Relaxed structures: Pnma ZrPtGe(100) on Fm-3m LiF(100)

1 cell of ZrPtGe(100) on 4 of LiF(100), with [010] along [001]; the film is strained by +3.2% and −0.3% in the plane and −1.2% along its normal. The learned potential PET-MAD placed the film on the substrate, for up to three pairs of terminations. DFT then relaxed up to 6 Å on each side of the interface, with the rest of the substrate held and the rest of the film rigid, and the same atoms of each slab alone.

The interface (36 F, 8 Ge, 36 Li, 8 Pt and 8 Zr atoms), relaxed in r2SCAN+rVV10:
96
Lattice="2.8046 2.8046 0 -5.6093 5.6093 0 0 0 44.8" pbc="T T F"
F -1.398 1.402 7.187
F -4.202 4.207 7.187
F -1.398 4.207 7.187
F -4.202 7.011 7.187
Li -2.803 2.803 7.27
Li 0.002 2.803 7.27
Li -5.608 5.607 7.27
Li -2.803 5.607 7.27
Li -1.398 1.404 9.203
F -2.802 2.804 9.214
F 0.003 2.804 9.214
Li -4.203 4.209 9.203
Li -1.398 4.209 9.203
F -5.607 5.609 9.214
F -2.802 5.609 9.214
Li -4.203 7.013 9.203
Li 0 0 11.203
F -1.402 1.402 11.203
F 1.402 1.402 11.203
Li -2.805 2.805 11.203
Li 0 2.805 11.203
F -4.207 4.207 11.203
F -1.402 4.207 11.203
Li -2.805 5.609 11.203
F 0 0 13.186
Li -1.402 1.402 13.186
Li 1.402 1.402 13.186
F -2.805 2.805 13.186
F 0 2.805 13.186
Li -4.207 4.207 13.186
Li -1.402 4.207 13.186
F -2.805 5.609 13.186
Li 0 0 15.169
F -1.402 1.402 15.169
F 1.402 1.402 15.169
Li -2.805 2.805 15.169
Li 0 2.805 15.169
F -4.207 4.207 15.169
F -1.402 4.207 15.169
Li -2.805 5.609 15.169
F 0 0 17.153
Li -1.402 1.402 17.153
Li 1.402 1.402 17.153
F -2.805 2.805 17.153
F 0 2.805 17.153
Li -4.207 4.207 17.153
Li -1.402 4.207 17.153
F -2.805 5.609 17.153
Li 0.001 0.005 19.15
F -1.398 1.401 19.141
Li 0.01 2.796 19.144
F -4.194 4.209 19.145
F -1.408 4.215 19.142
Li -2.806 5.625 19.135
Li 0.011 5.598 19.128
F -4.194 7.009 19.148
F -0.019 2.824 21.12
Li -1.385 4.178 21.098
Li -4.206 4.25 21.093
F -5.568 5.59 21.142
F -0.016 5.62 21.133
Li -1.342 1.343 21.177
Li 1.373 1.448 21.221
F -2.764 5.61 21.198
Li 0.092 5.466 22.951
F 1.417 1.429 23.141
F 1.391 4.195 23.118
Li -2.802 5.768 23.119
F -1.467 4.212 23.333
F -4.054 4.175 23.367
Li -0.073 0.104 23.51
Li 0.006 2.776 23.509
Zr -3.298 3.944 25.451
Pt 0.17 0.456 26.406
Ge -2.973 6.408 26.413
Ge -1.545 2.207 26.488
Pt -1.171 4.658 27.292
Zr 0.858 2.604 28.064
Zr -4.02 4.677 28.496
Pt -1.888 2.555 29.232
Ge -1.509 4.979 29.899
Ge -0.122 0.779 29.964
Pt -3.274 6.738 30.617
Zr 0.175 3.29 31.385
Zr -3.28 3.945 31.773
Pt 0.162 0.507 32.545
Ge -2.992 6.462 33.161
Ge -1.595 2.259 33.251
Pt -1.227 4.703 33.912
Zr 0.871 2.599 34.669
Zr -3.948 4.61 35.071
Pt -1.935 2.604 35.81
Ge -1.606 5.071 36.739
Pt -3.333 6.799 36.676
Ge -0.135 0.799 36.908
Zr 0.144 3.327 37.624

The strained slab of Pnma ZrPtGe(100) alone (8 Ge, 8 Pt and 8 Zr atoms), relaxed in r2SCAN+rVV10:
24
Lattice="2.8046 2.8046 0 -5.6093 5.6093 0 0 0 25.6" pbc="T T F"
Zr -3.159 3.975 6.744
Ge -2.884 6.504 7.464
Pt 0.331 0.485 7.709
Ge -1.41 2.225 7.715
Pt -1.081 4.702 8.524
Zr 0.957 2.664 9.319
Zr -3.895 4.711 9.698
Pt -1.783 2.6 10.464
Ge -1.398 5.02 11.129
Ge -0.005 0.819 11.204
Pt -3.159 6.777 11.844
Zr 0.29 3.329 12.612
Zr -3.166 3.984 13
Pt 0.277 0.547 13.772
Ge -2.878 6.501 14.387
Ge -1.481 2.299 14.477
Pt -1.113 4.743 15.138
Zr 0.985 2.638 15.895
Zr -3.834 4.65 16.297
Pt -1.821 2.643 17.037
Pt -3.218 6.838 17.903
Ge -1.492 5.111 17.966
Ge -0.02 0.839 18.134
Zr 0.259 3.366 18.85

The interface (36 F, 8 Ge, 36 Li, 8 Pt and 8 Zr atoms), relaxed in r2SCAN+rVV10:
96
Lattice="2.8046 2.8046 0 -5.6093 5.6093 0 0 0 44.8" pbc="T T F"
F -1.398 1.402 7.274
F -4.202 4.207 7.274
F -1.398 4.207 7.274
F -4.202 7.011 7.274
Li -2.803 2.803 7.356
Li 0.002 2.803 7.356
Li -5.608 5.607 7.356
Li -2.803 5.607 7.356
Li -1.398 1.404 9.29
F -2.802 2.804 9.3
F 0.003 2.804 9.3
Li -4.203 4.209 9.29
Li -1.398 4.209 9.29
F -5.607 5.609 9.3
F -2.802 5.609 9.3
Li -4.203 7.013 9.29
Li 0 0 11.289
F -1.402 1.402 11.289
F 1.402 1.402 11.289
Li -2.805 2.805 11.289
Li 0 2.805 11.289
F -4.207 4.207 11.289
F -1.402 4.207 11.289
Li -2.805 5.609 11.289
F 0 0 13.273
Li -1.402 1.402 13.273
Li 1.402 1.402 13.273
F -2.805 2.805 13.273
F 0 2.805 13.273
Li -4.207 4.207 13.273
Li -1.402 4.207 13.273
F -2.805 5.609 13.273
Li 0 0 15.256
F -1.402 1.402 15.256
F 1.402 1.402 15.256
Li -2.805 2.805 15.256
Li 0 2.805 15.256
F -4.207 4.207 15.256
F -1.402 4.207 15.256
Li -2.805 5.609 15.256
F 0 0 17.239
Li -1.402 1.402 17.239
Li 1.402 1.402 17.239
F -2.805 2.805 17.239
F 0 2.805 17.239
Li -4.207 4.207 17.239
Li -1.402 4.207 17.239
F -2.805 5.609 17.239
F -1.419 1.42 19.216
Li 0.005 2.799 19.217
F -4.196 4.197 19.243
F -1.42 4.225 19.248
Li -2.813 5.616 19.228
Li -0.012 5.619 19.233
F -4.196 7.001 19.22
Li -2.798 8.407 19.228
F -0.028 2.834 21.152
Li -1.423 4.228 21.221
Li 1.44 4.168 21.175
F -5.587 5.588 21.16
F -2.862 2.863 21.338
Li -4.248 4.247 21.276
Li -4.179 6.984 21.284
F -2.783 5.588 21.381
F -1.404 1.406 23.033
Li 0.076 2.726 23.024
F 1.352 1.454 23.198
Li -2.711 2.711 23.305
F -1.234 4.04 23.534
Li -2.977 5.782 23.563
Li -0.195 0.195 23.71
F -4.352 4.355 23.729
Zr -0.987 3.793 25.776
Zr -4.295 4.298 26.036
Pt -1.008 1.013 26.755
Ge -4.125 6.934 26.979
Ge -2.711 2.712 27.592
Pt -2.401 5.207 28.169
Zr -0.164 2.972 28.9
Zr -5.195 5.198 29.195
Pt -2.991 2.996 30.094
Ge -2.672 5.482 30.669
Ge -1.242 1.243 30.788
Pt 1.203 1.603 31.406
Zr -0.957 3.764 32.175
Zr -4.413 4.419 32.562
Pt -0.976 0.984 33.336
Ge -2.722 2.726 34.029
Ge -4.135 6.945 33.966
Pt -2.375 5.191 34.684
Zr -0.273 3.08 35.534
Zr -5.091 5.098 35.926
Pt -3.046 3.053 36.499
Ge -2.59 5.401 37.379
Ge -1.345 1.351 37.484
Pt 1.168 1.642 37.527

The strained slab of Pnma ZrPtGe(100) alone (8 Ge, 8 Pt and 8 Zr atoms), relaxed in r2SCAN+rVV10:
24
Lattice="2.8046 2.8046 0 -5.6093 5.6093 0 0 0 25.6" pbc="T T F"
Zr -0.735 3.545 6.926
Zr -4.484 4.489 7.269
Pt -1.008 1.013 7.863
Ge -4.181 6.992 8.249
Ge -2.772 2.778 8.586
Pt -2.405 5.216 9.224
Zr -0.233 3.043 10.012
Zr -5.232 5.239 10.348
Pt -3.033 3.04 11.157
Ge -2.686 5.498 11.766
Ge -1.288 1.292 11.888
Pt 1.174 1.635 12.502
Zr -0.986 3.796 13.271
Zr -4.442 4.451 13.658
Pt -1.004 1.016 14.432
Ge -2.751 2.758 15.125
Ge -4.164 6.977 15.062
Pt -2.404 5.223 15.78
Zr -0.301 3.112 16.63
Zr -5.12 5.13 17.022
Pt -3.075 3.085 17.595
Ge -2.619 5.433 18.475
Ge -1.374 1.383 18.58
Pt 1.139 1.674 18.624

The interface (36 F, 8 Ge, 36 Li, 8 Pt and 8 Zr atoms), relaxed in r2SCAN+rVV10:
96
Lattice="2.8046 2.8046 0 -5.6093 5.6093 0 0 0 44.8" pbc="T T F"
F -1.398 1.402 7.296
F -4.202 4.207 7.296
F -1.398 4.207 7.296
F -4.202 7.011 7.296
Li -2.803 2.803 7.378
Li 0.002 2.803 7.378
Li -5.608 5.607 7.378
Li -2.803 5.607 7.378
Li -1.398 1.404 9.312
F -2.802 2.804 9.322
F 0.003 2.804 9.322
Li -4.203 4.209 9.312
Li -1.398 4.209 9.312
F -5.607 5.609 9.322
F -2.802 5.609 9.322
Li -4.203 7.013 9.312
Li 0 0 11.311
F -1.402 1.402 11.311
F 1.402 1.402 11.311
Li -2.805 2.805 11.311
Li 0 2.805 11.311
F -4.207 4.207 11.311
F -1.402 4.207 11.311
Li -2.805 5.609 11.311
F 0 0 13.295
Li -1.402 1.402 13.295
Li 1.402 1.402 13.295
F -2.805 2.805 13.295
F 0 2.805 13.295
Li -4.207 4.207 13.295
Li -1.402 4.207 13.295
F -2.805 5.609 13.295
Li 0 0 15.278
F -1.402 1.402 15.278
F 1.402 1.402 15.278
Li -2.805 2.805 15.278
Li 0 2.805 15.278
F -4.207 4.207 15.278
F -1.402 4.207 15.278
Li -2.805 5.609 15.278
F 0 0 17.261
Li -1.402 1.402 17.261
Li 1.402 1.402 17.261
F -2.805 2.805 17.261
F 0 2.805 17.261
Li -4.207 4.207 17.261
Li -1.402 4.207 17.261
F -2.805 5.609 17.261
Li 0.004 2.8 19.246
F -4.207 4.207 19.248
F -1.401 4.205 19.249
Li -2.808 5.611 19.248
Li 0 5.609 19.246
F -1.401 1.401 19.251
F 1.402 1.402 19.251
Li -2.804 8.412 19.252
F -2.804 2.803 21.233
F 0.001 2.803 21.241
Li -1.398 4.202 21.223
Li 1.409 4.199 21.237
F -5.608 5.607 21.243
F -2.804 5.608 21.231
Li -1.41 7.018 21.242
Li 1.4 1.404 21.256
F -1.402 1.402 23.21
Li 0.018 2.786 23.209
F -4.2 4.2 23.221
F -1.411 4.215 23.243
Li -2.813 5.617 23.169
Li -0.013 5.621 23.191
Li -5.599 5.599 23.28
F -4.198 7.002 23.273
Pt -1.557 4.358 25.904
Ge 1.006 4.599 26.114
Ge -3.374 6.175 26.301
Pt 2.708 2.898 27.014
Zr -0.762 6.367 27.642
Zr -0.143 2.944 28.062
Pt -3.56 6.362 28.923
Ge 2.383 3.224 29.509
Ge -1.825 4.626 29.592
Pt 0.636 4.971 30.24
Zr -1.537 7.14 31.008
Zr 0.617 2.185 31.396
Pt -1.55 4.357 32.168
Ge -1.895 1.898 32.813
Ge -3.3 6.105 32.89
Pt -0.148 0.156 33.434
Zr -0.758 6.364 34.387
Zr -0.162 2.966 34.676
Pt -3.531 6.335 35.457
Ge 2.392 3.214 35.942
Ge -1.776 4.58 36.53
Pt 0.699 4.909 36.833
Zr -4.377 4.378 37.422
Zr 0.541 2.264 37.714

The strained slab of Pnma ZrPtGe(100) alone (8 Ge, 8 Pt and 8 Zr atoms), relaxed in r2SCAN+rVV10:
24
Lattice="2.8046 2.8046 0 -5.6093 5.6093 0 0 0 25.6" pbc="T T F"
Pt -1.554 4.354 6.861
Ge 0.999 4.606 6.953
Ge -3.371 6.171 7.233
Pt 2.691 2.913 7.951
Zr -0.768 6.372 8.569
Zr -0.134 2.934 8.95
Pt -3.558 6.358 9.856
Ge 2.384 3.221 10.433
Ge -1.814 4.614 10.509
Pt 0.644 4.961 11.151
Zr -1.53 7.131 11.93
Zr 0.624 2.177 12.318
Pt -1.543 4.349 13.09
Ge -1.888 1.889 13.734
Ge -3.293 6.097 13.812
Pt -0.141 0.147 14.355
Zr -0.751 6.355 15.309
Zr -0.154 2.958 15.597
Pt -3.524 6.327 16.378
Ge 2.399 3.206 16.863
Ge -1.769 4.572 17.452
Pt 0.706 4.901 17.755
Zr -4.37 4.37 18.344
Zr 0.548 2.255 18.636
